Relaxed structures from a DFT study of W on Sc's site in ScAl7N8 (Cm)

They can include metastable forms and reference structures, such as a clean host or a free molecule. Learned potentials proposed many of the starting structures, and made any amorphous part.

A periodic cell (Al28N32Sc3W, charge +3), relaxed in DD-RSH-CAM:
64
Lattice="-5.0116 6.3218 5.4805 5.0116 6.3218 -5.4805 -5.0257 6.3218 -5.484" pbc="T T T"
Al 0.046 11.067 -8.152
N -0.627 9.511 -7.438
Al -2.507 9.497 -7.342
Al -2.457 12.643 -7.299
N -0.532 12.644 -7.295
Al -2.508 15.79 -7.342
Al 0.01 6.322 -5.461
N 1.966 6.322 -5.464
Al -4.952 9.538 -5.508
N -3.028 9.485 -5.473
Sc -0.02 9.493 -5.49
N 2.063 9.463 -5.476
N -2.973 12.643 -5.483
Al -4.952 15.749 -5.509
N -3.028 15.801 -5.474
N -5.549 7.849 -4.588
N -5.549 17.434 -4.584
N -0.609 7.807 -4.514
Al 2.465 7.906 -4.544
Al -2.458 7.965 -4.492
N -5.598 10.937 -4.499
Al -2.47 11.1 -4.53
N -0.584 11.161 -4.465
Al -2.47 14.187 -4.531
N -5.598 14.35 -4.498
Al 0.059 11.013 -2.75
N -3.085 4.728 -2.724
Al 0.023 4.78 -2.74
N 1.944 4.76 -2.744
Al -4.966 7.898 -2.673
N -3.086 7.916 -2.724
Al 0.023 7.863 -2.74
N 1.944 7.883 -2.744
Al -4.99 11.025 -2.741
N -3.07 11.06 -2.713
N -3.069 14.226 -2.713
Al -4.989 14.262 -2.741
N -5.639 9.453 -1.958
N -0.616 6.321 -1.924
Al -7.44 12.644 -1.931
Al -2.437 3.153 -1.82
N -0.52 3.167 -1.826
Al -2.493 6.322 -1.833
Al -2.437 9.49 -1.819
N -0.521 9.476 -1.827
N -5.556 12.643 -1.824
Al -2.6 12.643 -1.827
N -0.562 12.645 -1.759
N -3.012 6.322 0.021
Sc -0.016 6.322 0.012
Sc -5.033 9.472 -0.01
N -2.95 9.502 0.005
W -10.009 12.637 -0.002
N -8.148 12.644 -0.006
Al -4.967 6.321 0.053
Al -2.455 4.714 0.936
Al -2.455 7.929 0.935
Al -2.545 11.059 0.936
N -5.595 7.803 1.013
Al -7.47 11 0.988
N -5.621 11.158 0.966
Al -4.952 7.952 2.728
N -3.073 4.75 2.758
N -3.072 7.894 2.758

A periodic cell (Al28N32Sc3W, charge +2, net moment 1 μB), relaxed in DD-RSH-CAM:
64
Lattice="-5.0116 6.3218 5.4805 5.0116 6.3218 -5.4805 -5.0257 6.3218 -5.484" pbc="T T T"
W -0.042 12.643 -10.932
Al 0.042 11.056 -8.179
N -0.628 9.503 -7.439
Al -2.51 9.489 -7.335
Al -2.451 12.643 -7.307
N -0.529 12.643 -7.312
N -3.104 6.321 -5.461
Al 0.022 6.322 -5.458
N 1.993 6.322 -5.46
Al -4.952 9.533 -5.502
N -3.021 9.487 -5.471
Sc -0.024 9.492 -5.488
N 2.059 9.47 -5.474
N -2.965 12.643 -5.488
Al -4.952 15.753 -5.502
N -3.021 15.8 -5.471
N -5.548 7.93 -4.582
N -5.548 17.357 -4.583
N -0.604 7.806 -4.514
Al -2.47 7.925 -4.508
Al 2.497 7.916 -4.54
N -5.601 10.953 -4.499
Al -2.467 11.093 -4.533
N -0.583 11.163 -4.47
Al -2.467 14.193 -4.533
N -5.601 14.334 -4.499
N -3.082 4.725 -2.722
Al 0.025 4.773 -2.746
N 1.946 4.756 -2.741
Al -4.969 7.909 -2.698
N -3.082 7.918 -2.722
Al 0.025 7.87 -2.746
N 1.946 7.887 -2.741
Al -4.991 11.036 -2.739
Al 0.051 11.049 -2.736
N -3.076 11.056 -2.719
N -3.076 14.231 -2.72
Al -4.991 14.251 -2.739
N -5.64 9.461 -1.958
N -0.618 6.321 -1.933
Al -7.522 9.475 -1.855
Al -7.465 12.643 -1.861
Al -2.436 3.154 -1.82
N -0.518 3.167 -1.832
Al -2.499 6.321 -1.837
Al -2.436 9.489 -1.82
N -0.518 9.476 -1.832
N -5.558 12.643 -1.817
Al -2.566 12.643 -1.838
N -0.611 12.643 -1.81
Al -4.972 6.321 0.043
N -3.02 6.321 0.018
Sc -0.009 6.321 0.004
Sc -5.035 9.472 -0.007
N -2.953 9.494 0.006
Al -2.459 4.722 0.941
Al -2.459 7.921 0.941
Al -2.514 11.049 0.94
N -5.594 7.802 1.01
Al -7.481 11.04 0.972
N -5.616 11.158 0.967
Al -4.961 7.915 2.744
N -3.071 4.755 2.763
N -3.071 7.888 2.763

A periodic cell (Al28N32Sc3W, charge +1, net moment 2 μB), relaxed in DD-RSH-CAM:
64
Lattice="-5.0116 6.3218 5.4805 5.0116 6.3218 -5.4805 -5.0257 6.3218 -5.484" pbc="T T T"
Al 0.044 11.045 -8.193
N -0.631 9.493 -7.424
Al -2.514 9.485 -7.331
Al -2.443 12.643 -7.308
N -0.522 12.643 -7.311
N -3.079 6.321 -5.475
Al 0.035 6.321 -5.453
N 2.035 6.322 -5.463
Al -4.963 9.505 -5.472
N -3.025 9.483 -5.469
Sc -0.02 9.484 -5.484
N 2.056 9.481 -5.48
Sc -5.026 12.643 -5.48
N -2.958 12.643 -5.485
Al -4.963 15.782 -5.472
N -3.025 15.803 -5.469
N -0.596 7.805 -4.508
Al -2.483 7.886 -4.537
Al 2.531 7.935 -4.53
N -5.577 7.967 -4.516
N -5.601 10.962 -4.5
Al -2.465 11.083 -4.537
N -0.582 11.157 -4.486
Al -2.466 14.204 -4.537
N -5.602 14.324 -4.501
N -5.577 17.318 -4.516
N -3.073 4.726 -2.724
Al 0.024 4.769 -2.741
N 1.94 4.755 -2.73
Al -4.967 7.92 -2.712
N -3.073 7.916 -2.725
Al 0.024 7.875 -2.742
N 1.94 7.888 -2.731
Al -4.996 11.039 -2.738
N -3.081 11.055 -2.725
Al 0.05 11.058 -2.745
Al -4.997 14.248 -2.739
N -3.082 14.233 -2.725
N -0.617 6.322 -1.927
Al -7.526 9.48 -1.85
N -5.642 9.472 -1.945
Al -2.535 12.644 -1.857
N -0.604 12.643 -1.901
Al -2.435 3.156 -1.825
N -0.517 3.161 -1.824
Al -2.499 6.321 -1.842
Al -2.435 9.487 -1.826
N -0.517 9.482 -1.824
Al -7.472 12.643 -1.825
N -5.548 12.643 -1.814
Al -4.977 6.323 0.034
N -3.023 6.322 0.014
Sc -5.032 9.48 -0.004
N -2.956 9.485 -0.001
W -0.125 12.641 -0.004
Al -2.459 4.727 0.942
Al -2.46 7.918 0.942
Al -7.494 11.078 0.945
N -5.595 7.809 0.994
Al -2.479 11.031 0.951
N -5.607 11.159 0.973
Al -4.962 7.907 2.735
N -3.068 4.756 2.759
N -3.069 7.887 2.758

A periodic cell (Al28N32Sc3W, net moment 3 μB), relaxed in DD-RSH-CAM:
64
Lattice="-5.0116 6.3218 5.4805 5.0116 6.3218 -5.4805 -5.0257 6.3218 -5.484" pbc="T T T"
Al 0.033 11.059 -8.184
N -0.614 9.495 -7.402
Al -2.499 9.489 -7.317
Al -2.426 12.645 -7.304
N -0.51 12.646 -7.286
N -2.929 6.344 -5.481
Al 0.028 6.326 -5.464
N 1.969 6.318 -5.475
Al -4.97 9.462 -5.465
N -3.014 9.492 -5.463
Sc 0.015 9.487 -5.463
N 2.087 9.472 -5.488
N -2.947 12.648 -5.483
Sc -5.017 12.659 -5.487
N -2.985 15.796 -5.476
Al -4.951 15.866 -5.501
Al 2.593 7.892 -4.558
N -0.581 7.81 -4.507
N -5.555 7.927 -4.543
Al -2.459 7.911 -4.531
N -5.577 10.966 -4.518
Al -2.444 11.09 -4.533
N -0.557 11.157 -4.467
Al -2.451 14.206 -4.54
N -5.582 14.351 -4.515
N -5.631 17.323 -4.454
Al -4.97 7.9 -2.764
Al 0.045 7.87 -2.751
Al -4.972 11.036 -2.757
Al -4.981 14.268 -2.753
N -3.07 4.732 -2.736
Al 0.039 4.767 -2.735
N 1.944 4.756 -2.716
N -3.067 7.916 -2.73
N 1.963 7.882 -2.74
N -3.063 11.056 -2.725
Al 0.069 11.078 -2.673
N -3.076 14.249 -2.734
N -5.618 9.469 -1.968
Al -2.491 6.329 -1.85
N -0.608 6.32 -1.938
N -0.523 9.447 -1.851
Al -7.499 9.477 -1.865
Al -7.428 12.635 -1.854
N -0.643 12.693 -1.935
Al -2.42 3.161 -1.831
N -0.506 3.172 -1.834
Al -2.426 9.481 -1.829
N -5.521 12.647 -1.845
Al -2.539 12.659 -1.845
W 0.102 12.451 -0.115
Al -4.96 6.323 0.049
N -3 6.325 0.012
Sc -5.024 9.476 -0.025
N -2.954 9.496 -0.003
Al -2.432 4.719 0.929
Al -2.437 7.936 0.934
Al -7.454 11.065 0.935
N -5.578 7.817 0.99
Al -2.495 11.061 0.951
N -5.577 11.15 0.975
N -3.028 4.751 2.734
Al -4.965 7.92 2.736
N -3.056 7.892 2.757

A periodic cell (Al28N32Sc3W, charge -1), relaxed in DD-RSH-CAM:
64
Lattice="-5.0116 6.3218 5.4805 5.0116 6.3218 -5.4805 -5.0257 6.3218 -5.484" pbc="T T T"
Al 0.078 11.034 -8.2
N -0.607 9.482 -7.404
Al -2.49 9.495 -7.336
Al -2.412 12.643 -7.339
N -0.495 12.643 -7.307
N -3.135 6.321 -5.466
Al 0.031 6.322 -5.458
W 4.56 6.322 -5.468
Al -4.929 9.503 -5.462
N -2.997 9.503 -5.479
Sc 0.003 9.457 -5.471
N 2.074 9.473 -5.477
Sc -4.985 12.643 -5.49
N -2.917 12.643 -5.494
Al -4.929 15.784 -5.462
N -2.997 15.784 -5.479
Al -2.534 7.856 -4.553
N -0.624 7.798 -4.499
Al 2.63 7.894 -4.544
N -5.531 8.085 -4.454
N -5.581 10.989 -4.506
Al -2.434 11.081 -4.539
N -0.552 11.144 -4.497
Al -2.433 14.206 -4.539
N -5.58 14.298 -4.506
N -5.531 17.202 -4.454
Al 0.033 4.767 -2.751
Al 0.033 7.875 -2.751
N -3.042 4.722 -2.7
N 1.948 4.759 -2.737
Al -4.934 7.931 -2.72
N -3.042 7.921 -2.7
N 1.948 7.884 -2.737
Al -4.991 11.047 -2.735
N -3.079 11.047 -2.737
Al 0.074 11.078 -2.734
Al -4.991 14.24 -2.735
N -3.079 14.24 -2.738
N -0.624 12.644 -2.009
N -0.6 6.321 -1.927
Al -7.502 9.47 -1.856
N -5.619 9.483 -1.923
Al -2.498 12.643 -1.858
Al -2.413 3.144 -1.814
N -0.496 3.16 -1.826
Al -2.482 6.322 -1.836
Al -2.413 9.499 -1.813
N -0.496 9.483 -1.827
Al -7.518 12.644 -1.777
N -5.575 12.643 -1.818
Al -4.958 6.321 0.034
N -3.008 6.321 0.02
Sc -5.009 9.508 0.01
N -2.938 9.492 0.003
N -3.053 12.643 -0.02
Al -2.437 4.717 0.941
Al -2.436 7.926 0.941
Al -7.546 11.109 0.928
Al -2.382 11.07 0.937
N -5.563 7.82 0.984
N -5.636 11.167 0.981
Al -4.937 7.887 2.747
N -3.043 4.744 2.752
N -3.043 7.899 2.752

A periodic cell (Al28N32Sc3W, charge -2, net moment 5 μB), relaxed in DD-RSH-CAM:
64
Lattice="-5.0116 6.3218 5.4805 5.0116 6.3218 -5.4805 -5.0257 6.3218 -5.484" pbc="T T T"
Al 0.002 11.103 -8.274
N -0.642 9.508 -7.433
Al -2.522 9.49 -7.334
Al -2.464 12.644 -7.288
N -0.555 12.644 -7.258
Al -2.522 15.798 -7.334
W -4.712 6.322 -5.478
Al -0.128 6.322 -5.465
N 1.831 6.322 -5.465
Al -4.995 9.376 -5.474
N -3.013 9.508 -5.461
Sc -0.052 9.511 -5.484
N 2.006 9.478 -5.492
N -2.981 12.644 -5.461
N -3.013 15.78 -5.461
Al -4.995 15.912 -5.474
Al 2.475 7.881 -4.552
Al -2.481 7.896 -4.537
N -0.582 7.856 -4.473
N -5.728 7.976 -4.49
N -5.604 10.938 -4.538
Al -2.468 11.09 -4.513
Al -2.468 14.198 -4.513
N -5.604 14.35 -4.538
N -5.728 17.312 -4.49
N -0.585 11.163 -4.446
Al -5.01 7.864 -2.794
Al -5.014 11.017 -2.768
Al -5.014 14.271 -2.768
N -3.087 4.716 -2.715
Al 0.004 4.753 -2.722
N 1.902 4.765 -2.702
N -3.087 7.928 -2.715
Al 0.004 7.892 -2.722
N 1.902 7.879 -2.702
N -3.116 11.039 -2.726
N -3.116 14.249 -2.726
Al 0.02 11.117 -2.635
N -5.653 9.458 -1.952
Al -2.533 6.322 -1.854
N -0.648 6.322 -1.929
Al -7.459 12.644 -1.873
N -5.539 12.644 -1.909
N -0.745 12.644 -1.912
Al -2.462 3.154 -1.82
N -0.554 3.169 -1.822
Al -2.462 9.49 -1.82
N -0.554 9.476 -1.823
Al -2.583 12.644 -1.804
N -3.03 6.322 0.013
Sc -0.025 6.322 0.004
Sc -5.063 9.455 -0.003
N -3.006 9.488 -0.012
N -7.623 12.644 -0.033
Al -4.993 6.322 0.07
Al -2.463 4.699 0.922
Al -2.463 7.946 0.922
Al -7.492 11.071 0.943
Al -2.537 11.085 0.928
N -5.597 7.803 1.034
N -5.594 11.111 1.008
N -3.066 4.741 2.721
N -3.066 7.904 2.721
Al -4.991 7.849 2.845

A periodic cell (Al28N32Sc3W, charge -3), relaxed in DD-RSH-CAM:
64
Lattice="-5.0116 6.3218 5.4805 5.0116 6.3218 -5.4805 -5.0257 6.3218 -5.484" pbc="T T T"
Al 0.014 11.093 -8.219
N -0.616 9.537 -7.384
Al -2.482 9.519 -7.324
Al -2.43 12.644 -7.27
N -0.522 12.644 -7.217
Al -0.125 6.322 -5.452
Al -4.955 9.275 -5.528
N 2.049 9.435 -5.497
N -2.982 9.496 -5.457
Sc -5.015 12.644 -5.474
N -2.983 15.792 -5.457
Al -4.956 16.013 -5.528
N -2.881 6.322 -5.39
N 1.803 6.322 -5.414
Sc -0.019 9.496 -5.442
N -2.939 12.644 -5.443
N -5.558 10.907 -4.576
N -5.558 14.381 -4.576
N -0.61 7.831 -4.475
N -5.619 7.889 -4.452
Al -2.501 7.881 -4.527
Al 2.559 7.858 -4.537
Al -2.452 11.083 -4.48
Al -2.452 14.205 -4.48
N -5.62 17.399 -4.452
N -0.546 11.154 -4.4
Al -5.095 11 -2.77
Al -5.095 14.288 -2.77
N -3.097 4.734 -2.705
Al 0.018 4.78 -2.732
N 1.931 4.786 -2.701
Al -4.997 7.874 -2.738
N -3.097 7.91 -2.705
Al 0.019 7.865 -2.732
N 1.931 7.858 -2.701
N -3.195 11.01 -2.735
N -3.195 14.278 -2.735
Al 0.152 11.06 -2.577
N -1.075 12.643 -2.028
N -0.564 3.24 -1.858
N -0.628 6.322 -1.919
N -5.627 9.429 -1.903
N -0.564 9.405 -1.858
N -5.561 12.644 -1.858
Al -2.458 3.151 -1.837
Al -2.509 6.322 -1.843
Al -7.494 9.447 -1.843
Al -2.458 9.494 -1.837
Al -7.757 12.644 -1.802
Al -2.862 12.644 -1.807
W -0.054 12.644 -0.559
N -2.994 6.322 0.02
Sc -5.031 9.47 0.039
N -2.963 9.531 -0.017
Al -4.961 6.322 0.12
Al -2.397 4.668 0.891
Al -2.397 7.977 0.891
Al -2.453 11.109 0.944
Al -7.513 11.086 0.954
N -5.622 11.135 1.005
N -5.558 7.812 1.081
N -2.936 4.641 2.658
N -2.936 8.004 2.658
Al -4.86 7.906 2.904

A periodic cell (Al28N32Sc3W, charge -1, net moment 2 μB), relaxed in DD-RSH-CAM:
64
Lattice="-5.0116 6.3218 5.4805 5.0116 6.3218 -5.4805 -5.0257 6.3218 -5.484" pbc="T T T"
Al -0.015 11.099 -8.257
N -0.634 9.514 -7.437
Al -2.518 9.507 -7.337
Al -2.459 12.654 -7.294
N -0.54 12.654 -7.262
Al -2.52 15.801 -7.336
Al -0.074 6.331 -5.466
N 1.853 6.332 -5.472
Al -4.994 9.357 -5.464
N -3.01 9.532 -5.469
Sc -0.028 9.518 -5.488
N 2.033 9.473 -5.491
N -2.979 12.654 -5.471
N -3.015 15.778 -5.468
Al -4.997 15.947 -5.465
N -5.685 7.877 -4.511
N -0.587 7.856 -4.487
Al 2.508 7.869 -4.549
Al -2.46 7.962 -4.533
N -5.592 10.931 -4.532
Al -2.465 11.109 -4.526
N -0.579 11.177 -4.456
Al -2.466 14.199 -4.526
N -5.592 14.376 -4.532
N -5.678 17.434 -4.512
Al -5.029 7.887 -2.777
Al -4.983 11.024 -2.771
Al -4.982 14.283 -2.771
N -3.098 4.732 -2.733
Al 0.018 4.765 -2.725
N 1.913 4.776 -2.712
N -3.1 7.931 -2.733
Al 0.016 7.898 -2.726
N 1.911 7.889 -2.711
N -3.083 11.059 -2.724
Al 0.023 11.108 -2.673
N -3.082 14.248 -2.724
N -5.647 9.472 -1.955
Al -7.4 12.653 -1.953
Al -2.524 6.332 -1.86
N -0.642 6.332 -1.933
N -5.52 12.654 -1.903
Al -2.449 3.163 -1.822
N -0.539 3.172 -1.825
Al -2.449 9.5 -1.824
N -0.54 9.492 -1.825
Al -2.538 12.654 -1.792
N -0.658 12.655 -1.846
N -7.66 12.645 -0.052
W -9.543 12.659 -0.097
N -3.011 6.332 0.01
Sc -0.024 6.331 0.004
Sc -5.033 9.466 -0.009
N -2.974 9.513 -0.011
Al -4.975 6.332 0.058
Al -2.448 4.7 0.915
Al -2.447 7.962 0.916
Al -2.498 11.118 0.93
N -5.59 7.81 1.023
Al -7.464 11.018 0.951
N -5.595 11.126 0.994
N -3.063 4.75 2.72
N -3.062 7.914 2.721
Al -4.988 7.879 2.807

A periodic cell (Al28N32Sc3W, charge -2, net moment 1 μB), relaxed in DD-RSH-CAM:
64
Lattice="-5.0116 6.3218 5.4805 5.0116 6.3218 -5.4805 -5.0257 6.3218 -5.484" pbc="T T T"
Al 0.012 11.088 -8.218
N -0.628 9.522 -7.396
Al -2.499 9.514 -7.324
Al -2.438 12.645 -7.277
Al -2.5 15.776 -7.323
N -0.529 12.644 -7.235
Al -4.977 9.333 -5.488
N 2.057 9.438 -5.485
N -3.012 9.488 -5.457
Sc -0.014 9.481 -5.462
Sc -5.027 12.643 -5.471
N -2.953 12.644 -5.451
N -3.012 15.8 -5.457
Al -4.977 15.952 -5.485
N -2.906 6.321 -5.379
Al -0.095 6.322 -5.448
N 1.836 6.322 -5.434
N -0.613 7.828 -4.475
N -5.599 7.882 -4.468
Al -2.501 7.885 -4.51
Al 2.568 7.859 -4.534
N -5.578 10.919 -4.549
Al -2.466 11.078 -4.501
Al -2.465 14.209 -4.5
N -5.577 14.367 -4.549
N -5.597 17.405 -4.468
N -0.564 11.145 -4.442
Al -5.074 11.015 -2.756
Al -5.073 14.273 -2.756
N -3.095 4.728 -2.694
Al 0.019 4.778 -2.729
N 1.931 4.781 -2.708
Al -5 7.879 -2.738
N -3.096 7.917 -2.694
Al 0.019 7.868 -2.729
N 1.93 7.864 -2.707
N -3.167 11.026 -2.729
Al 0.101 11.047 -2.658
N -3.166 14.262 -2.728
N -0.947 12.641 -2.061
N -0.631 6.323 -1.916
N -5.64 9.444 -1.915
Al -2.456 3.152 -1.825
N -0.55 3.216 -1.842
Al -2.513 6.322 -1.836
N -0.549 9.431 -1.841
Al -2.456 9.493 -1.825
Al -7.678 12.647 -1.794
N -5.595 12.644 -1.847
Al -2.766 12.643 -1.814
N -3.007 6.322 0.027
Sc -5.026 9.484 0.019
N -2.955 9.528 -0.005
Al -4.974 6.323 0.088
Al -2.421 4.68 0.911
Al -2.42 7.964 0.91
Al -2.442 11.107 0.946
N -5.575 7.821 1.041
Al -7.513 11.081 0.971
N -5.624 11.138 1.005
N -2.995 4.668 2.686
N -2.991 7.98 2.684
Al -4.907 7.919 2.827
W -4.987 6.324 4.959

A periodic cell (Al28N32Sc3W, charge -2, net moment 3 μB), relaxed in DD-RSH-CAM:
64
Lattice="-5.0116 6.3218 5.4805 5.0116 6.3218 -5.4805 -5.0257 6.3218 -5.484" pbc="T T T"
Al 0.009 11.067 -8.226
N -0.639 9.512 -7.403
Al -2.513 9.491 -7.333
Al -2.443 12.644 -7.29
N -0.533 12.644 -7.273
Al -4.977 9.393 -5.484
N 2.052 9.45 -5.495
N -3.013 9.489 -5.459
Sc -0.015 9.492 -5.466
Sc -5.029 12.644 -5.478
N -2.958 12.644 -5.466
N -3.013 15.799 -5.459
Al -4.977 15.895 -5.484
Al -0.079 6.322 -5.449
N 1.876 6.322 -5.448
N -2.838 6.322 -5.33
N -0.586 7.837 -4.473
N -5.606 7.933 -4.488
Al -2.47 7.903 -4.496
Al 2.551 7.882 -4.541
N -5.594 10.943 -4.545
Al -2.464 11.084 -4.508
N -0.572 11.15 -4.466
Al -2.464 14.204 -4.508
N -5.594 14.346 -4.545
N -5.606 17.355 -4.489
Al -5.077 11.029 -2.751
Al -5.077 14.259 -2.752
N -3.097 4.719 -2.695
Al 0.022 4.759 -2.724
N 1.932 4.772 -2.71
Al -5.003 7.9 -2.746
N -3.097 7.925 -2.695
Al 0.022 7.886 -2.724
N 1.932 7.873 -2.71
N -3.173 11.029 -2.738
N -3.173 14.259 -2.738
Al 0.061 11.124 -2.636
N -0.906 12.644 -2.052
N -0.629 6.322 -1.925
Al -7.525 9.475 -1.853
N -5.651 9.454 -1.922
Al -2.456 3.14 -1.831
N -0.55 3.182 -1.837
Al -2.515 6.322 -1.845
Al -2.457 9.504 -1.831
N -0.55 9.463 -1.837
Al -7.686 12.644 -1.764
N -5.602 12.644 -1.837
Al -2.704 12.644 -1.838
N -3.02 6.322 0.012
Sc -5.026 9.474 0.014
N -2.96 9.517 -0.015
Al -4.985 6.322 0.065
Al -2.442 4.693 0.913
Al -2.442 7.952 0.913
Al -2.46 11.085 0.94
N -5.583 7.817 1.015
Al -7.482 11.064 0.985
N -5.598 11.129 1.008
N -3.022 4.69 2.684
N -3.022 7.954 2.684
Al -4.95 7.842 2.845
W -4.909 6.322 5.152

A periodic cell (Al28N32Sc3W, net moment 1 μB), relaxed in DD-RSH-CAM:
64
Lattice="-5.0116 6.3218 5.4805 5.0116 6.3218 -5.4805 -5.0257 6.3218 -5.484" pbc="T T T"
Al 0.074 11.043 -8.212
N -0.608 9.491 -7.423
Al -2.491 9.487 -7.338
Al -2.419 12.643 -7.318
N -0.499 12.642 -7.309
Al 0.062 6.32 -5.453
N 2.063 6.324 -5.469
Al -4.933 9.485 -5.462
N -2.999 9.487 -5.476
Sc -0.002 9.47 -5.487
N 2.072 9.485 -5.491
Sc -4.995 12.643 -5.487
N -2.928 12.642 -5.488
Al -4.932 15.805 -5.463
N -2.997 15.795 -5.476
Al -2.497 7.858 -4.56
N -0.591 7.799 -4.509
Al 2.576 7.948 -4.531
N -5.567 8.018 -4.464
N -5.576 10.969 -4.511
Al -2.438 11.078 -4.543
N -0.555 11.146 -4.499
Al -2.436 14.208 -4.544
N -5.576 14.318 -4.513
N -5.543 17.278 -4.486
Al 0.082 11.053 -2.752
N -3.043 4.726 -2.718
Al 0.039 4.766 -2.748
N 1.955 4.758 -2.734
Al -4.938 7.922 -2.713
N -3.045 7.914 -2.721
Al 0.036 7.875 -2.747
N 1.949 7.887 -2.728
Al -4.986 11.038 -2.742
N -3.073 11.048 -2.738
Al -4.985 14.248 -2.746
N -3.07 14.239 -2.737
N -0.61 12.63 -1.993
N -0.595 6.32 -1.928
Al -7.502 9.479 -1.854
N -5.619 9.476 -1.934
Al -2.515 12.645 -1.879
Al -2.408 3.155 -1.83
N -0.492 3.152 -1.825
Al -2.477 6.319 -1.846
Al -2.413 9.487 -1.831
N -0.496 9.483 -1.829
Al -7.478 12.645 -1.798
N -5.534 12.644 -1.815
W -0.29 12.682 -0.068
Al -4.957 6.321 0.029
N -3.003 6.323 0.011
Sc -5.009 9.496 0
N -2.934 9.487 -0.01
N -8.105 12.642 -0.004
Al -2.432 4.725 0.933
Al -2.431 7.921 0.933
Al -2.407 11.028 0.945
Al -7.514 11.103 0.924
N -5.565 7.815 0.985
N -5.605 11.165 0.973
N -3.038 4.751 2.745
Al -4.928 7.898 2.734
N -3.037 7.891 2.744
